Relaxed surfaces of Nb2Hf3Si3 (P63/mcm)

Miller indices refer to the conventional cell with roughly a = 7.7 Å, c = 5.3 Å. A slab's termination, or an adsorbate's site, needn't be the most stable one. Unless it was free, the lattice is the bulk crystal's, which may come from another functional.

A (0001) slab (12 Hf, 8 Nb and 12 Si atoms), relaxed in r2SCAN:
32
Lattice="7.772 0 0 -3.886 6.7307 0 0 0 25.6652" pbc="T T F"
Nb 0 4.487 7.664
Si -1.516 2.673 8.769
Si 2.329 4.081 8.769
Si -0.813 6.708 8.769
Hf 0.985 1.717 8.969
Hf -2.892 5.02 8.969
Hf 1.907 6.725 8.969
Nb 3.886 2.244 10.023
Nb 0 4.487 10.209
Si 4.701 0.016 11.512
Hf -0.972 1.7 11.505
Si 1.549 2.651 11.512
Si 5.407 4.064 11.512
Hf 2.9 5.039 11.505
Hf -1.928 6.723 11.505
Nb 3.886 2.244 12.78
Nb 0 4.487 12.885
Hf 5.814 0.008 14.16
Hf 0.986 1.692 14.16
Si -1.521 2.667 14.153
Si 2.337 4.08 14.153
Hf 4.858 5.031 14.16
Si -0.815 6.715 14.153
Nb 3.886 2.244 15.457
Nb 0 4.487 15.643
Hf 1.979 0.005 16.696
Hf 6.778 1.711 16.696
Hf 2.901 5.014 16.696
Si 4.699 0.023 16.897
Si 1.557 2.65 16.897
Si 5.402 4.058 16.897
Nb 3.886 2.244 18.001

A (0001) slab (12 Hf, 8 Nb and 12 Si atoms), relaxed in r2SCAN with the first 16 atoms held:
32
Lattice="7.772 0 0 -3.886 6.7307 0 0 0 24.332" pbc="T T F"
Nb 3.886 2.244 10.166
Nb 0 4.487 10.166
Hf 1.966 0 11.499
Si 4.716 0 11.499
Hf -0.983 1.702 11.499
Si 1.528 2.647 11.499
Si -2.358 4.084 11.499
Hf 2.903 5.029 11.499
Nb 3.886 2.244 12.833
Nb 0 4.487 12.833
Si 3.056 0 14.166
Hf 5.806 0 14.166
Hf 0.983 1.702 14.166
Si -1.528 2.647 14.166
Si 2.358 4.084 14.166
Hf -2.903 5.029 14.166
Nb 3.886 2.244 7.626
Nb 0 4.487 7.626
Si 3.074 0 8.697
Si -1.537 2.662 8.697
Si 2.349 4.069 8.697
Hf 5.807 0 8.944
Hf 0.982 1.701 8.944
Hf -2.904 5.029 8.944
Nb 3.886 2.244 15.613
Nb 0 4.487 15.613
Hf 1.997 0 16.689
Hf -0.998 1.729 16.689
Hf 2.888 5.002 16.689
Si 4.747 0 16.788
Si 1.513 2.62 16.788
Si -2.373 4.111 16.788

A (10-10) slab (12 Hf, 8 Nb and 12 Si atoms), relaxed in r2SCAN with the first 12 atoms held:
32
Lattice="5.3326 0 0 0 7.772 0 0 0 26.7593" pbc="T T F"
Si 1.333 2.358 11.584
Si 3.999 5.414 11.584
Nb 0 0 11.987
Nb 2.666 0 11.987
Hf 3.999 2.903 12.529
Hf 1.333 4.869 12.529
Si 3.999 0.83 14.231
Hf 1.333 1.92 14.231
Hf 3.999 5.852 14.231
Si 1.333 6.942 14.231
Hf 3.999 2.903 15.933
Hf 1.333 4.869 15.933
Si 1.333 3.098 7.511
Si 3.999 4.674 7.511
Hf 3.999 1.977 7.595
Hf 1.333 5.795 7.595
Hf 1.333 0.974 9.161
Hf 3.999 6.798 9.161
Nb 0 3.886 9.779
Nb 2.666 3.886 9.779
Si 3.999 1.529 10.162
Si 1.333 6.243 10.162
Nb 0 0 16.5
Nb 2.666 0 16.5
Si 1.333 2.354 16.832
Si 3.999 5.418 16.832
Si 3.999 1.52 18.511
Nb 0 3.886 18.539
Nb 2.666 3.886 18.539
Si 1.333 6.252 18.511
Hf 1.333 1.092 19.182
Hf 3.999 6.68 19.182

A (11-22) slab (30 Hf, 20 Nb and 30 Si atoms), relaxed in r2SCAN:
80
Lattice="9.4255 0 0 0 13.4615 0 0 0 25.0537" pbc="T T F"
Si 0.45 0 7.658
Hf 4.936 1.73 7.819
Hf 4.936 11.732 7.819
Si 9.023 4.071 7.884
Si 9.023 9.39 7.884
Nb 1.605 2.337 8.135
Nb 1.605 11.125 8.135
Nb 6.403 4.47 8.173
Nb 6.403 8.992 8.173
Si 3.714 4.057 8.303
Hf 8.769 6.731 8.299
Si 3.714 9.405 8.303
Si 2.97 0 8.449
Hf 4.068 6.731 8.363
Hf 8.001 1.691 8.729
Hf 8.001 11.771 8.729
Hf 1.625 5.04 9.708
Si 6.443 6.731 9.659
Hf 1.625 8.422 9.708
Si 5.933 2.662 10.139
Si 5.933 10.8 10.139
Hf 5.557 0 10.313
Nb 3.192 2.199 10.282
Nb 7.884 4.512 10.344
Nb 7.884 8.95 10.344
Nb 3.192 11.262 10.282
Hf 0.903 0 10.365
Si 0.521 2.668 10.558
Si 0.521 10.793 10.558
Hf 4.765 5.015 10.884
Hf 4.765 8.447 10.884
Si 9.39 6.731 11.003
Si 3.299 0 11.894
Hf 7.867 1.692 11.989
Hf 7.867 11.77 11.989
Si 2.672 4.064 12.246
Si 2.672 9.398 12.246
Nb 4.713 2.259 12.527
Nb 0 4.474 12.527
Hf 2.363 6.731 12.54
Hf 7.062 6.731 12.514
Nb 0 8.988 12.527
Nb 4.713 11.203 12.527
Si 6.754 4.064 12.807
Si 6.754 9.398 12.807
Hf 1.559 1.692 13.065
Hf 1.559 11.77 13.065
Si 6.127 0 13.16
Si 0.036 6.731 14.051
Hf 4.661 5.015 14.17
Hf 4.661 8.447 14.17
Si 8.905 2.668 14.496
Si 8.905 10.793 14.496
Hf 3.869 0 14.741
Hf 8.522 0 14.688
Nb 1.542 4.512 14.709
Nb 1.542 8.95 14.709
Nb 6.234 2.199 14.772
Nb 6.234 11.262 14.772
Si 3.492 2.662 14.915
Si 3.492 10.8 14.915
Hf 7.8 5.04 15.345
Hf 7.8 8.422 15.345
Si 2.983 6.731 15.395
Hf 1.424 1.691 16.325
Hf 1.424 11.771 16.325
Si 6.455 0 16.605
Hf 5.358 6.731 16.691
Si 5.711 4.057 16.75
Hf 0.657 6.731 16.754
Si 5.711 9.405 16.75
Nb 7.821 2.337 16.919
Nb 3.023 4.47 16.881
Nb 3.023 8.992 16.881
Nb 7.821 11.125 16.919
Hf 4.489 1.73 17.235
Si 0.402 4.071 17.17
Si 0.402 9.39 17.17
Hf 4.489 11.732 17.235
Si 8.976 0 17.395

A (10-11) slab (18 Hf, 12 Nb and 18 Si atoms), relaxed in r2SCAN:
48
Lattice="7.772 0 0 3.886 8.5872 0 0 0 27.515" pbc="T T F"
Hf 2.929 1.569 7.713
Si 5.437 0.711 8.142
Nb 7.83 7.051 8.265
Si 7.079 4.481 8.533
Hf 9.765 4.46 8.662
Nb 7.797 1.886 8.81
Si 5.449 8.248 8.968
Hf 4.871 3.135 9.54
Hf 10.665 7.445 9.628
Si 2.362 2.371 10.23
Nb 3.897 0.082 10.291
Hf 5.831 6.095 10.549
Si 8.582 6.09 10.623
Si 6.239 1.267 11.027
Nb 7.792 3.479 10.975
Hf 0.97 0.505 11.667
Hf 2.91 4.79 11.681
Si 5.42 4.02 12.242
Nb 3.899 1.753 12.373
Si 6.941 7.734 12.695
Hf 9.701 7.779 12.721
Nb 7.756 5.162 13.055
Si 1.543 2.903 13.158
Hf 6.795 2.171 13.742
Hf 4.863 6.416 13.773
Si 10.115 5.684 14.357
Nb 3.902 3.426 14.46
Hf 1.957 0.808 14.794
Si 4.717 0.854 14.821
Nb 7.759 6.835 15.142
Si 6.238 4.567 15.274
Hf 8.748 3.797 15.834
Hf 10.688 8.082 15.848
Nb 3.866 5.108 16.54
Si 5.419 7.321 16.488
Si 3.076 2.497 16.892
Hf 5.827 2.493 16.966
Nb 7.761 8.505 17.224
Si 9.296 6.216 17.285
Hf 0.993 1.142 17.887
Hf 6.787 5.452 17.975
Si 6.209 0.339 18.547
Nb 3.861 6.701 18.705
Hf 1.893 4.127 18.853
Si 4.579 4.106 18.982
Nb 3.828 1.537 19.25
Si 6.221 7.876 19.373
Hf 8.729 7.018 19.802

A (10-12) slab (30 Hf, 20 Nb and 30 Si atoms), relaxed in r2SCAN:
80
Lattice="7.772 0 0 0 14.4792 0 0 0 26.865" pbc="T T F"
Si 6.217 2.073 7.728
Si 5.441 9.312 7.728
Hf 0.863 1.079 8.102
Nb 0.109 4.082 8.109
Hf 3.023 8.319 8.102
Nb 3.777 11.321 8.109
Si 0.835 6.692 8.426
Si 3.051 13.932 8.426
Hf 5.855 6.814 8.62
Hf 5.803 14.053 8.62
Nb 3.832 1.992 8.881
Nb 0.054 9.232 8.881
Si 5.425 4.191 9.139
Si 6.233 11.431 9.139
Hf 2.909 5.167 9.182
Hf 0.977 12.406 9.182
Si 1.529 2.945 9.993
Si 2.357 10.185 9.993
Hf 6.774 2.103 10.436
Hf 4.884 9.343 10.436
Nb 7.747 5.108 10.529
Nb 3.911 12.348 10.529
Hf 1.961 0.473 10.963
Si 4.699 0.496 10.973
Hf 1.925 7.712 10.963
Si 6.959 7.735 10.973
Nb 3.899 3.069 11.332
Nb 7.759 10.308 11.332
Hf 4.86 6.143 11.538
Hf 6.798 13.383 11.538
Si 2.351 5.255 11.935
Si 1.535 12.494 11.935
Si 6.226 3.964 12.499
Si 5.432 11.203 12.499
Hf 0.976 3.058 12.827
Hf 2.91 10.298 12.827
Nb 0.01 6.142 13.023
Nb 3.876 13.381 13.023
Si 3.06 1.473 13.433
Hf 5.801 1.473 13.433
Si 0.826 8.713 13.433
Hf 5.857 8.713 13.433
Nb 3.876 4.044 13.843
Nb 0.01 11.283 13.843
Hf 2.91 7.127 14.038
Hf 0.976 14.367 14.038
Si 5.432 6.222 14.366
Si 6.226 13.462 14.366
Si 1.535 4.931 14.93
Si 2.351 12.17 14.93
Hf 6.798 4.042 15.327
Hf 4.86 11.282 15.327
Nb 7.759 7.117 15.533
Nb 3.899 14.357 15.533
Hf 1.961 2.473 15.902
Si 4.699 2.45 15.892
Hf 1.925 9.713 15.902
Si 6.959 9.69 15.892
Nb 3.911 5.077 16.336
Nb 7.747 12.317 16.336
Hf 6.774 0.842 16.429
Hf 4.884 8.082 16.429
Si 1.529 0.001 16.872
Si 2.357 7.24 16.872
Hf 0.977 5.019 17.683
Si 6.233 5.994 17.726
Hf 2.909 12.259 17.683
Si 5.425 13.234 17.726
Nb 3.832 0.954 17.984
Nb 0.054 8.193 17.984
Hf 5.803 3.372 18.245
Hf 5.855 10.611 18.245
Si 3.051 3.493 18.439
Si 0.835 10.733 18.439
Hf 0.863 1.866 18.763
Nb 3.777 6.104 18.756
Hf 3.023 9.106 18.763
Nb 0.109 13.344 18.756
Si 6.217 0.873 19.137
Si 5.441 8.113 19.137
